Relaxed crystal structures

SrBe2P2 (P-3m1), relaxed in r2SCAN+rVV10:
{"group": "P-3m1", "cell": {"a": 3.804, "c": 6.903}, "sites": [["Sr", "1a", 0, 0, 0], ["Be", "2d", "1/3", "2/3", 0.618], ["P", "2d", "1/3", "2/3", 0.2948]]}
